Relaxed point defects in SmBi2O4Br (P4/mmm)

Each is one defect in a periodic cell, named by the atoms that it adds and removes. Nearby atoms may have rearranged, and its site needn't be the most stable one. Unless it was free, the lattice is the bulk crystal's, which may come from another functional.

Pb in place of one Bi atom (Bi15Br8O32PbSm8, charge +1), loosely relaxed in r2SCAN:
64
Lattice="-7.8388 -7.8388 0 7.8388 -7.8388 0 0 -7.8388 9.3041" pbc="T T T"
Sm -3.923 -11.761 0.019
Sm -0.023 -11.74 0.01
Sm 3.937 -11.741 0.014
Sm -3.904 -7.858 0.017
Sm 7.818 -7.86 0.012
Sm 0.004 -7.835 0.015
Sm 3.915 -7.836 0.02
Sm 0.005 -3.923 0.014
O 1.96 -7.835 1.448
O 0.007 -5.88 1.449
O 3.916 -5.88 1.448
O 1.96 -3.924 1.448
O -0.02 -13.719 1.453
O -1.964 -11.759 1.456
O 1.955 -11.744 1.456
O -3.919 -9.801 1.46
O 0.004 -9.797 1.451
O 3.919 -9.801 1.459
O -5.884 -7.859 1.451
O -1.958 -7.838 1.455
O 5.874 -7.84 1.455
O -3.906 -5.88 1.457
O -1.959 -3.923 1.455
O 0.002 -1.966 1.451
Pb 1.952 -13.723 2.441
Bi -1.956 -9.797 2.538
Bi 5.884 -9.802 2.538
Bi 1.963 -5.88 2.548
Bi -1.985 -13.72 2.557
Bi -5.878 -9.823 2.556
Bi 1.961 -9.77 2.557
Bi -1.929 -5.881 2.553
Br 0.067 -15.599 4.575
Br 3.865 -15.621 4.591
Br 0.081 -11.839 4.566
Br 3.852 -11.817 4.581
Br -0.005 -19.595 4.667
Br -3.908 -15.678 4.678
Br -3.91 -11.76 4.681
Br -0.004 -7.85 4.673
Bi -1.967 -17.637 6.787
Bi 1.957 -17.638 6.798
Bi -5.884 -13.719 6.837
Bi -1.963 -13.718 6.799
Bi 1.96 -13.718 6.8
Bi 5.874 -13.718 6.799
Bi -1.967 -9.798 6.788
Bi 1.957 -9.798 6.797
O -0.011 -21.558 7.915
O -1.965 -19.59 7.878
O 1.957 -19.593 7.917
O -3.917 -17.637 7.883
O -0.008 -17.631 7.875
O 3.922 -17.637 7.884
O -5.881 -15.682 7.915
O -1.958 -15.681 7.885
O 1.962 -15.682 7.883
O 5.874 -15.684 7.88
O -3.919 -13.719 7.912
O -0.002 -13.718 7.879
O 3.922 -13.718 7.885
O -1.958 -11.755 7.884
O 1.962 -11.754 7.882
O -0.007 -9.804 7.874

Cu in place of one Bi atom (Bi15Br8CuO32Sm8, charge -2), loosely relaxed in r2SCAN:
64
Lattice="-7.8388 -7.8388 0 7.8388 -7.8388 0 0 -7.8388 9.3041" pbc="T T T"
Sm 0.022 -15.663 0.028
Sm -3.912 -11.758 0.026
Sm 0.021 -11.775 0.027
Sm 3.894 -11.778 0.031
Sm -3.944 -7.822 0.031
Sm -0.011 -7.837 0.027
Sm 3.927 -7.839 0.027
Sm -0.011 -3.921 0.027
O -0.043 -13.719 1.364
O 1.956 -11.647 1.357
O -5.882 -7.952 1.359
O 1.958 -7.844 1.428
O -3.888 -5.88 1.377
O -0.016 -5.88 1.449
O 3.939 -5.88 1.447
O 1.958 -3.918 1.428
O -1.96 -11.75 1.456
O -3.875 -9.815 1.452
O -0.043 -9.784 1.451
O 3.963 -9.785 1.451
O -1.963 -7.846 1.456
O 5.879 -7.849 1.456
O -1.964 -3.916 1.456
O -0.043 -1.977 1.451
Cu 1.957 -13.72 1.683
Bi -1.871 -13.719 2.516
Bi 1.957 -9.855 2.507
Bi 5.878 -9.8 2.549
Bi -5.881 -9.745 2.505
Bi -2.048 -5.881 2.518
Bi 1.959 -5.881 2.508
Bi -1.96 -9.8 2.55
Br -0.005 -19.608 4.686
Br -3.907 -15.67 4.685
Br -0.003 -15.689 4.708
Br 3.929 -15.69 4.715
Br -3.91 -11.77 4.689
Br -0.007 -11.757 4.708
Br 3.929 -11.752 4.714
Br -0.007 -7.833 4.688
Bi -1.964 -17.635 6.797
Bi 1.956 -17.632 6.79
Bi -5.88 -13.719 6.758
Bi -1.961 -13.718 6.787
Bi 1.957 -13.718 6.782
Bi 5.876 -13.718 6.789
Bi -1.964 -9.8 6.797
Bi 1.956 -9.805 6.788
O 0.003 -21.558 7.841
O 1.959 -19.605 7.841
O -5.88 -15.671 7.841
O -3.924 -13.718 7.845
O -1.961 -19.599 7.889
O -3.928 -17.639 7.888
O 0.001 -17.632 7.886
O 3.911 -17.635 7.888
O -1.961 -15.674 7.889
O 1.959 -15.671 7.887
O 5.878 -15.675 7.889
O 0 -13.717 7.887
O 3.911 -13.718 7.888
O -1.961 -11.761 7.89
O 1.959 -11.764 7.888
O 0.001 -9.804 7.885

Cu in place of one Bi atom (Bi15Br8CuO32Sm8), relaxed in r2SCAN:
64
Lattice="-7.8388 -7.8388 0 7.8388 -7.8388 0 0 -7.8388 9.3041" pbc="T T T"
Sm -3.927 -11.765 0.029
Sm 0.007 -7.832 0.029
Sm 3.912 -7.833 0.029
Sm 0.007 -3.928 0.029
O 0.097 -13.72 1.418
O 1.957 -11.86 1.42
O -1.944 -11.778 1.442
O -3.934 -9.783 1.444
O 0.017 -9.818 1.442
O 3.905 -9.818 1.443
O -1.978 -7.822 1.441
O 5.894 -7.823 1.442
O -5.883 -7.744 1.419
O -4.02 -5.882 1.422
O -1.979 -3.94 1.441
O 0.016 -1.944 1.443
O 1.958 -7.858 1.478
O -0.013 -5.88 1.48
O 3.935 -5.88 1.479
O 1.958 -3.905 1.478
Cu 1.957 -13.722 1.657
Bi -1.909 -13.72 2.549
Bi 1.961 -9.85 2.549
Bi -1.958 -9.799 2.534
Bi 5.88 -9.801 2.535
Bi -2.01 -5.881 2.55
Bi -5.878 -9.752 2.551
Bi 1.961 -5.882 2.556
Br -3.92 -11.761 4.635
Br -0.004 -7.839 4.635
Br 3.92 -7.838 4.637
Br -0.004 -3.92 4.633
Br -0.017 -15.699 4.683
Br -0.022 -11.74 4.684
Br 3.941 -11.738 4.684
Br -3.904 -7.862 4.685
Bi -1.963 -17.636 6.785
Bi 1.956 -17.615 6.788
Bi -5.883 -13.718 6.774
Bi -1.94 -13.718 6.789
Bi 1.958 -13.718 6.778
Bi 5.853 -13.718 6.788
Bi -1.964 -9.8 6.785
Bi 1.956 -9.822 6.789
O -0.006 -21.557 7.86
O -1.967 -19.601 7.886
O 1.957 -19.597 7.863
O -3.927 -17.642 7.887
O 0.001 -17.63 7.885
O 3.912 -17.633 7.887
O -5.881 -15.678 7.862
O -1.954 -15.672 7.888
O 1.96 -15.668 7.896
O 5.872 -15.673 7.886
O -3.921 -13.719 7.861
O 0.007 -13.718 7.894
O 3.908 -13.718 7.895
O -1.954 -11.763 7.888
O 1.96 -11.769 7.897
O 0.002 -9.806 7.885
Sm -0.005 -19.595 9.28
Sm -3.918 -15.682 9.281
Sm -3.918 -11.758 9.281
Sm -0.005 -7.845 9.28

Cu in place of one Bi atom (Bi15Br8CuO32Sm8, charge -1, atomic moments summing to 1 μB), relaxed in r2SCAN:
64
Lattice="-7.8388 -7.8388 0 7.8388 -7.8388 0 0 -7.8388 9.3041" pbc="T T T"
Sm 0.004 -15.674 0.005
Sm -3.923 -11.761 0.031
Sm 0.004 -11.766 0.005
Sm 3.911 -11.767 0.005
Sm -3.927 -7.833 0.005
Sm 0.002 -7.836 0.03
Sm 3.915 -7.836 0.03
Sm 0.001 -3.923 0.03
O 0.015 -13.721 1.397
O -1.956 -11.756 1.447
O 1.957 -11.777 1.398
O -3.913 -9.794 1.448
O -0.005 -9.806 1.446
O 3.925 -9.806 1.446
O -5.882 -7.828 1.395
O -1.967 -7.844 1.446
O 5.882 -7.845 1.446
O -3.936 -5.882 1.397
O -1.968 -3.918 1.446
O -0.006 -1.956 1.447
O 1.958 -7.856 1.456
O -0.014 -5.88 1.457
O 3.935 -5.88 1.457
O 1.958 -3.905 1.456
Cu 1.959 -13.723 1.71
Bi -1.878 -13.721 2.524
Bi 1.961 -9.882 2.523
Bi -1.958 -9.8 2.54
Bi 5.879 -9.801 2.54
Bi -5.879 -9.719 2.525
Bi -2.04 -5.881 2.525
Bi 1.96 -5.881 2.533
Br -0.001 -19.595 4.662
Br -3.919 -15.677 4.664
Br -0.009 -15.689 4.689
Br 3.927 -15.692 4.689
Br -3.918 -11.757 4.663
Br -0.013 -11.752 4.687
Br 3.931 -11.748 4.688
Br -0.002 -7.84 4.663
Bi -1.963 -17.636 6.79
Bi 1.956 -17.627 6.789
Bi -5.883 -13.719 6.762
Bi -1.951 -13.718 6.789
Bi 1.957 -13.717 6.779
Bi 5.865 -13.718 6.788
Bi -1.963 -9.799 6.791
Bi 1.956 -9.81 6.789
O -0.001 -21.557 7.855
O -1.965 -19.601 7.887
O 1.958 -19.602 7.856
O -3.927 -17.641 7.887
O 0.001 -17.633 7.886
O 3.912 -17.634 7.887
O -5.88 -15.674 7.856
O -1.956 -15.673 7.888
O 1.959 -15.67 7.89
O 5.874 -15.673 7.887
O -3.926 -13.719 7.853
O 0.005 -13.717 7.889
O 3.909 -13.717 7.889
O -1.957 -11.762 7.888
O 1.959 -11.766 7.891
O 0.001 -9.804 7.886

As in place of one O atom (AsBi16Br8O31Sm8, charge -1), relaxed in r2SCAN:
64
Lattice="-7.8388 -7.8388 0 7.8388 -7.8388 0 0 -7.8388 9.3041" pbc="T T T"
Sm 0 -15.654 0.056
O 0.003 -9.875 1.326
O -3.747 -5.927 1.266
O 3.749 -5.928 1.272
O 2.207 -11.795 1.45
O -3.921 -9.784 1.408
O 3.925 -9.777 1.411
O -1.908 -7.898 1.403
O 1.905 -7.898 1.405
O 0.001 -5.888 1.369
O -1.942 -3.916 1.423
O 1.94 -3.917 1.423
O -2.203 -11.802 1.455
O -5.815 -7.897 1.461
O 5.821 -7.892 1.458
O 0.003 -1.945 1.458
As 0.009 -13.276 1.924
Bi -1.951 -9.903 2.466
Bi 1.952 -9.902 2.466
Bi -5.863 -9.822 2.521
Bi 5.863 -9.82 2.52
Bi -1.91 -5.93 2.467
Bi 1.911 -5.93 2.468
Bi -2.346 -13.836 2.701
Bi 2.359 -13.835 2.703
Br -0.007 -3.93 4.647
Br -0.008 -15.707 4.718
Br -3.963 -11.712 4.735
Br 3.965 -11.706 4.741
Br -0.004 -7.806 4.675
Br -3.787 -7.964 4.764
Br 3.79 -7.955 4.771
Br -0.019 -11.579 4.953
Bi -2.003 -17.6 6.692
Bi 2.003 -17.6 6.69
Bi -5.878 -13.735 6.75
Bi -1.949 -13.699 6.747
Bi 1.945 -13.698 6.747
Bi 5.879 -13.733 6.757
Bi -1.921 -9.78 6.779
Bi 1.922 -9.78 6.777
O -0.004 -17.552 7.727
O -1.963 -19.56 7.808
O 1.968 -19.559 7.8
O -3.934 -17.643 7.832
O 3.924 -17.641 7.833
O -1.981 -15.666 7.827
O 1.978 -15.665 7.825
O -3.925 -13.705 7.804
O 3.918 -13.705 7.8
O -1.926 -11.76 7.85
O 0.002 -21.552 7.856
O -5.892 -15.649 7.895
O 5.894 -15.645 7.901
O -0.004 -13.727 7.854
O 1.926 -11.764 7.851
O 0 -9.746 7.944
Sm 0.005 -19.486 9.038
Sm -0.002 -15.707 9.244
Sm -3.907 -15.71 9.258
Sm 3.905 -15.706 9.258
Sm -3.894 -11.759 9.252
Sm 3.893 -11.758 9.257
Sm -0.001 -11.733 9.29

As in place of one O atom (AsBi16Br8O31Sm8, charge +1), loosely relaxed in r2SCAN:
64
Lattice="-7.8388 -7.8388 0 7.8388 -7.8388 0 0 -7.8388 9.3041" pbc="T T T"
Sm 0.032 -11.751 0.003
Sm -3.974 -7.825 0.017
O -6.049 -7.925 1.327
O 5.854 -7.746 1.273
O -0.056 -1.974 1.306
O 3.947 -9.727 1.404
O 1.926 -7.798 1.373
O -3.841 -5.872 1.43
O -0.021 -5.872 1.382
O 3.824 -5.879 1.432
O -1.979 -3.908 1.439
O 1.911 -3.918 1.413
O -1.883 -11.916 1.477
O 2.014 -11.563 1.488
O -3.951 -9.81 1.456
O -0.032 -9.79 1.459
O -1.975 -7.853 1.47
As 0.68 -14.385 1.975
Bi 5.885 -9.759 2.446
Bi -5.963 -9.848 2.501
Bi -1.969 -9.811 2.538
Bi 1.947 -9.635 2.53
Bi -1.875 -5.89 2.523
Bi 1.903 -5.849 2.524
Bi -2.17 -13.809 2.587
Bi 2.623 -13.073 2.977
Br 3.843 -15.68 4.578
Br -3.962 -15.577 4.647
Br -7.8 -11.777 4.644
Br -3.96 -11.78 4.604
Br 0.058 -11.804 4.585
Br -0.056 -7.849 4.63
Br 4.256 -11.358 4.912
Br -0.128 -15.85 4.984
Bi -2.05 -9.869 6.654
Bi 2.007 -9.836 6.731
Bi -1.946 -17.605 6.848
Bi 1.907 -17.645 6.765
Bi -1.997 -13.755 6.777
Bi -5.905 -13.719 6.78
Bi 1.928 -13.73 6.763
Bi 5.853 -13.663 6.757
O 5.802 -15.735 7.692
O -0.048 -9.886 7.696
O 3.886 -17.657 7.824
O -5.913 -15.712 7.808
O 1.94 -15.665 7.832
O -0.009 -13.721 7.833
O -2.002 -11.778 7.839
O -0.068 -21.574 7.885
O -1.94 -19.588 7.932
O 1.937 -19.622 7.885
O -3.952 -17.618 7.919
O -3.972 -13.725 7.874
O 3.918 -13.698 7.854
O 1.967 -11.766 7.865
O 0.038 -17.664 7.963
O -2.006 -15.628 7.956
Sm -0.117 -8.002 8.983
Sm 3.891 -15.675 9.222
Sm -0.034 -11.771 9.235
Sm -0.029 -15.682 9.292
Sm 3.917 -11.756 9.293
Sm -3.92 -11.731 9.26

As in place of one O atom (AsBi16Br8O31Sm8, charge +3), loosely relaxed in r2SCAN:
64
Lattice="-7.8388 -7.8388 0 7.8388 -7.8388 0 0 -7.8388 9.3041" pbc="T T T"
Sm 3.851 -11.801 0.03
Sm -3.987 -7.798 0.031
O 1.706 -12.28 1.191
O -6.13 -7.349 1.21
O -1.94 -11.845 1.345
O 5.897 -7.751 1.346
O 0.045 -5.877 1.338
O 3.814 -9.854 1.434
O 0.056 -9.835 1.356
O -4.019 -9.744 1.432
O -1.932 -7.856 1.449
O 1.936 -7.811 1.45
O 3.838 -5.877 1.427
O -1.936 -3.902 1.449
O 1.936 -3.939 1.448
O 0.049 -1.927 1.354
O -3.792 -5.881 1.719
As 0.958 -13.727 1.94
Bi -2.164 -13.717 2.548
Bi -5.946 -9.953 2.545
Bi -1.944 -9.826 2.46
Bi 5.892 -9.769 2.459
Bi -1.72 -5.879 2.549
Bi 1.894 -9.629 2.551
Bi 1.949 -5.873 2.559
Bi 3.006 -13.722 3.598
Br 0.012 -19.52 4.578
Br 0.018 -15.664 4.646
Br -3.976 -11.849 4.566
Br 0.021 -11.776 4.644
Br 4.045 -11.277 4.644
Br -3.795 -8.321 4.645
Br 0.015 -7.921 4.576
Br 3.865 -7.755 4.565
Bi 1.943 -17.631 6.737
Bi -2.034 -17.524 6.74
Bi -2.037 -9.914 6.739
Bi 1.944 -9.807 6.739
Bi -5.925 -13.719 6.798
Bi -2.022 -13.719 6.778
Bi 1.901 -13.719 6.819
Bi 5.827 -13.72 6.762
O -2.036 -19.537 7.738
O 5.802 -15.741 7.739
O 1.901 -19.559 7.811
O -0.053 -17.571 7.789
O -5.938 -15.718 7.815
O -0.023 -13.719 7.819
O -0.055 -9.867 7.787
O -0.108 -21.559 7.933
O 3.88 -17.696 7.883
O -3.958 -17.58 7.882
O 1.957 -15.669 7.87
O -2.031 -15.609 7.92
O -4.027 -13.72 7.917
O 3.932 -13.718 7.874
O -2.032 -11.829 7.92
O 1.957 -11.768 7.87
Sm -0.1 -19.467 9.079
Sm -0.102 -7.972 9.08
Sm 3.9 -15.705 9.249
Sm 3.9 -11.729 9.249
Sm -0.027 -15.674 9.254
Sm -0.028 -11.762 9.253

As in place of one O atom (AsBi16Br8O31Sm8, atomic moments summing to 0.6 μB), loosely relaxed in r2SCAN:
64
Lattice="-7.8388 -7.8388 0 7.8388 -7.8388 0 0 -7.8388 9.3041" pbc="T T T"
O -3.763 -5.879 1.311
O 3.762 -5.878 1.308
O -3.925 -9.797 1.415
O 0.004 -9.847 1.386
O 3.925 -9.795 1.415
O -1.927 -7.866 1.416
O 1.926 -7.866 1.418
O 0.001 -5.879 1.363
O -1.926 -3.894 1.419
O 1.924 -3.893 1.421
O 0.002 -1.908 1.393
O -2.052 -11.775 1.468
O 2.053 -11.778 1.47
O -5.791 -7.812 1.483
O 5.79 -7.814 1.485
As -0.002 -13.682 1.887
Bi -5.881 -9.772 2.508
Bi -1.954 -9.835 2.502
Bi 1.957 -9.833 2.502
Bi 5.883 -9.773 2.508
Bi -1.886 -5.882 2.479
Bi 1.888 -5.88 2.479
Bi -2.398 -13.734 2.739
Bi 2.396 -13.729 2.737
Br -4.002 -11.683 4.737
Br 4.002 -11.682 4.734
Br -3.837 -7.918 4.735
Br 3.836 -7.92 4.744
Br 0 -7.813 4.658
Br 0 -3.931 4.656
Br -0.012 -15.744 4.777
Br -0.01 -11.669 4.796
Bi -1.974 -17.61 6.728
Bi 1.973 -17.61 6.727
Bi -1.967 -9.813 6.738
Bi 1.965 -9.813 6.738
Bi -5.879 -13.715 6.761
Bi -1.958 -13.712 6.765
Bi 1.952 -13.712 6.763
Bi 5.879 -13.716 6.763
O -1.951 -19.576 7.849
O 1.955 -19.572 7.845
O -3.922 -17.634 7.841
O -0.002 -17.606 7.815
O 3.916 -17.633 7.841
O -1.965 -15.665 7.848
O 1.965 -15.663 7.847
O -3.936 -13.713 7.833
O 3.931 -13.714 7.826
O 1.962 -11.765 7.85
O -0.002 -9.812 7.834
O 0.004 -21.552 7.855
O -5.887 -15.69 7.858
O 5.891 -15.687 7.863
O -0.003 -13.714 7.85
O -1.963 -11.762 7.85
Sm 0.002 -19.521 9.16
Sm 0.002 -7.897 9.187
Sm -3.911 -15.689 9.271
Sm 0 -15.697 9.264
Sm 3.91 -15.689 9.27
Sm -3.912 -11.742 9.272
Sm -0.001 -11.734 9.266
Sm 3.912 -11.743 9.272

As in place of one O atom (AsBi16Br8O31Sm8, charge +2, atomic moments summing to 0.6 μB), loosely relaxed in r2SCAN:
64
Lattice="-7.8388 -7.8388 0 7.8388 -7.8388 0 0 -7.8388 9.3041" pbc="T T T"
Sm -3.953 -7.825 0.011
O 5.854 -7.751 1.306
O -0.035 -1.983 1.343
O -1.9 -11.906 1.449
O -3.958 -9.81 1.442
O -0.031 -9.783 1.447
O 3.915 -9.764 1.399
O -6.05 -7.878 1.356
O 1.927 -7.813 1.383
O -3.852 -5.876 1.427
O -0.02 -5.878 1.377
O 3.806 -5.882 1.423
O -1.983 -3.915 1.429
O 1.919 -3.945 1.413
O 1.966 -11.663 1.462
O -1.972 -7.857 1.463
As 0.726 -14.539 2.232
Bi -5.927 -9.921 2.511
Bi -1.97 -9.804 2.53
Bi 5.87 -9.785 2.452
Bi 1.933 -9.664 2.513
Bi -1.866 -5.898 2.519
Bi 1.882 -5.879 2.536
Bi -2.244 -13.771 2.573
Bi 2.701 -13.018 3.01
Br -3.974 -15.593 4.627
Br 3.872 -15.644 4.583
Br -7.796 -11.763 4.621
Br -3.964 -11.786 4.577
Br 0.063 -11.839 4.566
Br -0.046 -7.865 4.612
Br -0.098 -15.804 4.885
Br 4.276 -11.374 4.976
Bi -2.035 -9.861 6.654
Bi 1.998 -9.826 6.734
Bi -1.957 -17.588 6.83
Bi 1.929 -17.64 6.75
Bi -5.92 -13.728 6.808
Bi -1.998 -13.741 6.767
Bi 1.944 -13.718 6.763
Bi 5.879 -13.674 6.795
O 5.819 -15.745 7.719
O -0.051 -9.883 7.717
O 3.892 -17.658 7.814
O -5.918 -15.724 7.845
O 1.952 -15.658 7.825
O -0.001 -13.715 7.815
O -2.003 -11.783 7.832
O -1.934 -19.556 7.909
O 1.932 -19.604 7.868
O -3.935 -17.608 7.901
O 0.043 -17.635 7.932
O -2.003 -15.61 7.949
O -3.985 -13.726 7.861
O 3.945 -13.7 7.859
O 1.972 -11.757 7.865
O -0.051 -21.577 8.018
Sm -0.117 -8.03 9.036
Sm 3.893 -15.689 9.222
Sm -0.034 -11.775 9.233
Sm -3.922 -11.738 9.241
Sm 0.012 -19.521 9.275
Sm -0.02 -15.668 9.271
Sm 3.919 -11.748 9.27

Se in place of one Br atom (Bi16Br7O32SeSm8, charge +1, atomic moments summing to 1.4 μB), loosely relaxed in r2SCAN:
64
Lattice="-7.8388 -7.8388 0 7.8388 -7.8388 0 0 -7.8388 9.3041" pbc="T T T"
Sm 0.007 -7.834 0.022
O 0.004 -13.719 1.421
O -1.958 -11.757 1.428
O 1.962 -11.762 1.431
O -3.918 -9.793 1.431
O 0.007 -9.8 1.434
O 3.923 -9.798 1.43
O -5.882 -7.836 1.414
O -1.958 -7.837 1.433
O 1.967 -7.836 1.437
O 5.88 -7.837 1.42
O -3.918 -5.879 1.431
O 0.007 -5.872 1.435
O 3.923 -5.874 1.43
O -1.958 -3.917 1.428
O 1.962 -3.91 1.432
O 0.004 -1.953 1.422
Bi -1.956 -13.718 2.5
Bi 1.963 -13.72 2.497
Bi -5.875 -9.791 2.497
Bi -1.952 -9.794 2.527
Bi 1.966 -9.796 2.528
Bi 5.883 -9.794 2.5
Bi -1.952 -5.88 2.527
Bi 1.966 -5.878 2.529
Br 0.003 -19.535 4.649
Br -3.889 -15.676 4.649
Se 0.01 -15.675 4.646
Br 3.894 -15.676 4.644
Br -3.917 -11.758 4.644
Br 0.002 -11.811 4.647
Br 3.922 -11.758 4.643
Br 0.003 -7.839 4.644
Bi -1.959 -17.629 6.795
Bi 1.96 -17.631 6.794
Bi -5.883 -13.716 6.767
Bi -1.959 -13.718 6.795
Bi 1.96 -13.715 6.794
Bi 5.877 -13.715 6.765
Bi -1.962 -9.795 6.764
Bi 1.956 -9.793 6.767
O -0.003 -21.549 7.858
O -1.957 -19.587 7.862
O 1.963 -19.592 7.866
O -3.916 -17.631 7.863
O 0.001 -17.629 7.872
O 3.921 -17.635 7.864
O -5.876 -15.674 7.86
O -1.952 -15.673 7.878
O 1.963 -15.673 7.873
O 5.876 -15.674 7.856
O -3.916 -13.716 7.862
O 0.001 -13.717 7.871
O 3.92 -13.712 7.864
O -1.957 -11.761 7.862
O 1.963 -11.754 7.866
O -0.003 -9.799 7.858
Sm 0.002 -19.594 9.298
Sm -3.917 -15.674 9.298
Sm 3.921 -15.674 9.299
Sm -3.917 -11.755 9.298
Sm 0.002 -11.755 9.299
Sm 3.921 -11.755 9.299
Sm -0.002 -7.837 9.27

Sr in place of one Sm atom (Bi16Br8O32Sm7Sr, charge +2, atomic moments summing to 0.9 μB), loosely relaxed in r2SCAN:
64
Lattice="-7.8388 -7.8388 0 7.8388 -7.8388 0 0 -7.8388 9.3041" pbc="T T T"
O -1.89 -11.92 1.422
O -0.017 -9.798 1.418
O 3.931 -9.777 1.442
O -4.065 -9.737 1.424
O -1.967 -7.853 1.42
O 1.935 -7.845 1.387
O -0.011 -5.899 1.386
O -1.942 -3.904 1.442
O 1.643 -15.191 1.547
O 0.672 -14.195 1.55
O 1.945 -11.751 1.529
O 5.867 -7.728 1.453
O -3.907 -5.873 1.525
O 3.822 -5.892 1.496
O 1.941 -4.009 1.492
O 0.094 -1.982 1.452
Bi -1.956 -9.791 2.486
Bi 5.925 -9.753 2.501
Bi 1.949 -9.714 2.526
Bi -1.88 -5.886 2.526
Bi -2.234 -13.758 2.64
Bi -5.922 -10.06 2.631
Bi 1.873 -5.957 2.564
Bi 2.358 -13.321 2.941
Br -3.968 -11.793 4.591
Br 0.004 -11.746 4.599
Br -0.046 -7.883 4.63
Br -3.899 -7.842 4.609
Br 3.913 -7.811 4.613
Br 0.02 -3.911 4.611
Br 0.025 -15.655 4.682
Br 4.044 -11.627 4.653
Bi -1.997 -9.836 6.689
Bi -1.954 -17.624 6.764
Bi 1.976 -17.631 6.764
Bi -5.898 -13.732 6.817
Bi -1.96 -13.703 6.766
Bi 1.959 -13.718 6.791
Bi 5.87 -13.724 6.767
Bi 1.956 -9.811 6.758
O 5.763 -15.717 7.702
O -0.035 -9.924 7.696
O -5.822 -15.714 7.848
O 1.969 -15.669 7.847
O 0.003 -13.712 7.839
O -0.036 -21.5 7.868
O -1.96 -19.553 7.864
O 1.964 -19.593 7.894
O 3.897 -17.662 7.868
O -3.884 -17.638 7.865
O 0.012 -17.639 7.867
O -1.971 -15.661 7.872
O -3.928 -13.712 7.895
O 3.932 -13.696 7.902
O -1.99 -11.783 7.871
O 1.987 -11.752 7.905
Sr -0.106 -7.956 9.107
Sm 0.001 -19.536 9.213
Sm -3.876 -15.676 9.222
Sm -0.005 -15.678 9.261
Sm 3.924 -15.691 9.256
Sm -0.015 -11.755 9.254
Sm 3.931 -11.751 9.278
Sm -3.904 -11.74 9.29

Fe in place of one Sm atom (Bi16Br8FeO32Sm7, charge -1, atomic moments summing to 3.9 μB), loosely relaxed in r2SCAN:
64
Lattice="-7.8388 -7.8388 0 7.8388 -7.8388 0 0 -7.8388 9.3041" pbc="T T T"
Sm 0 -11.793 0.001
O 0 -13.764 1.388
O -1.96 -11.76 1.422
O 1.958 -11.764 1.422
O -3.927 -9.793 1.425
O 0.003 -9.805 1.431
O 3.929 -9.796 1.423
O -5.938 -7.834 1.369
O -1.965 -7.843 1.425
O 1.963 -7.844 1.429
O 5.935 -7.835 1.377
O -3.919 -5.884 1.424
O 0.004 -5.877 1.425
O 3.922 -5.883 1.422
O -1.954 -3.917 1.422
O 1.952 -3.912 1.423
O -0.002 -1.897 1.362
Bi -1.914 -13.764 2.477
Bi 1.914 -13.763 2.477
Bi -1.969 -9.809 2.514
Bi 1.97 -9.808 2.515
Bi -5.928 -9.749 2.469
Bi 5.927 -9.75 2.472
Bi -1.967 -5.871 2.511
Bi 1.97 -5.87 2.511
Br -3.928 -11.756 4.649
Br 3.927 -11.763 4.649
Br -3.92 -7.839 4.65
Br 0.002 -7.836 4.624
Br -0.001 -3.921 4.65
Br -0.003 -15.678 4.668
Br 0.001 -11.76 4.65
Br 3.918 -7.838 4.65
Bi -1.97 -17.648 6.785
Bi 1.966 -17.646 6.786
Bi -5.928 -13.766 6.826
Bi 5.928 -13.769 6.828
Bi -1.971 -13.71 6.782
Bi 1.969 -13.709 6.785
Bi -1.916 -9.755 6.819
Bi 1.915 -9.755 6.82
O 0.001 -21.622 7.935
O -1.952 -19.605 7.875
O 1.953 -19.601 7.874
O -3.923 -17.633 7.876
O -0.004 -17.641 7.872
O 3.919 -17.634 7.873
O -5.941 -15.683 7.924
O -1.964 -15.675 7.869
O 1.964 -15.675 7.872
O 5.937 -15.685 7.928
O -3.93 -13.723 7.874
O -0.004 -13.713 7.866
O 3.926 -13.724 7.872
O -1.957 -11.753 7.875
O 1.959 -11.756 7.875
O 0 -9.747 7.915
Sm -3.954 -15.678 9.301
Sm 0 -15.678 9.3
Sm 3.953 -15.678 9.302
Sm -3.92 -11.759 9.301
Sm 3.919 -11.759 9.301
Sm 0 -11.726 9.296
Fe 0.007 -7.849 9.289

Fe in place of one Sm atom (Bi16Br8FeO32Sm7, charge +1, atomic moments summing to 3.9 μB), loosely relaxed in r2SCAN:
64
Lattice="-7.8388 -7.8388 0 7.8388 -7.8388 0 0 -7.8388 9.3041" pbc="T T T"
Sm 3.926 -11.752 0.003
Sm -0.005 -7.844 0.004
Sm 3.912 -3.925 0.008
Sm 0.015 -11.76 0.129
Sm -3.923 -7.823 0.124
O 6.181 -7.712 1.02
O 0.13 -1.658 1.012
O 2.065 -11.634 1.432
O 4.062 -9.675 1.425
O 1.967 -7.853 1.376
O -0.01 -5.872 1.373
O 3.935 -5.925 1.377
O -3.792 -5.774 1.431
O 1.911 -3.902 1.376
O -1.834 -3.782 1.42
O -1.991 -11.768 1.471
O -3.93 -9.827 1.47
O -0.01 -9.808 1.503
O -1.969 -7.85 1.496
O 0.134 -13.526 1.648
O -5.689 -7.705 1.643
Bi 6.024 -9.659 2.345
Bi -1.856 -13.726 2.438
Bi -5.886 -9.695 2.438
Bi 2.017 -9.731 2.529
Bi -1.889 -5.824 2.528
Bi 1.988 -5.85 2.464
Bi 2.049 -13.633 2.616
Bi -1.949 -9.785 2.587
Br -4.007 -11.848 4.639
Br -0.021 -7.857 4.616
Br -0.001 -19.611 4.683
Br -3.935 -15.681 4.679
Br 3.943 -15.698 4.708
Br 0.032 -15.65 4.684
Br -0.016 -11.733 4.707
Br 4.007 -11.677 4.697
Bi 1.928 -13.751 6.714
Bi -2.064 -9.899 6.674
Bi -1.982 -17.66 6.819
Bi 1.877 -17.689 6.766
Bi -2.013 -13.798 6.764
Bi 5.863 -13.759 6.826
Bi 1.921 -9.813 6.823
Bi -5.992 -13.828 6.939
O 3.826 -17.703 7.847
O 5.859 -15.817 7.768
O 1.952 -15.678 7.818
O -0.003 -13.726 7.811
O 3.925 -13.72 7.825
O -2.023 -11.847 7.846
O 1.961 -11.753 7.824
O -0.136 -9.819 7.76
O 1.849 -19.716 7.89
O -1.915 -19.626 7.915
O -3.946 -17.593 7.913
O -0.003 -17.648 7.932
O -1.968 -15.676 7.93
O -4.04 -13.827 7.885
O -0.156 -21.889 8.204
O -6.207 -15.828 8.199
Fe -0.176 -8.015 9.007
Sm 3.902 -15.678 9.207
Sm 0.001 -11.778 9.201
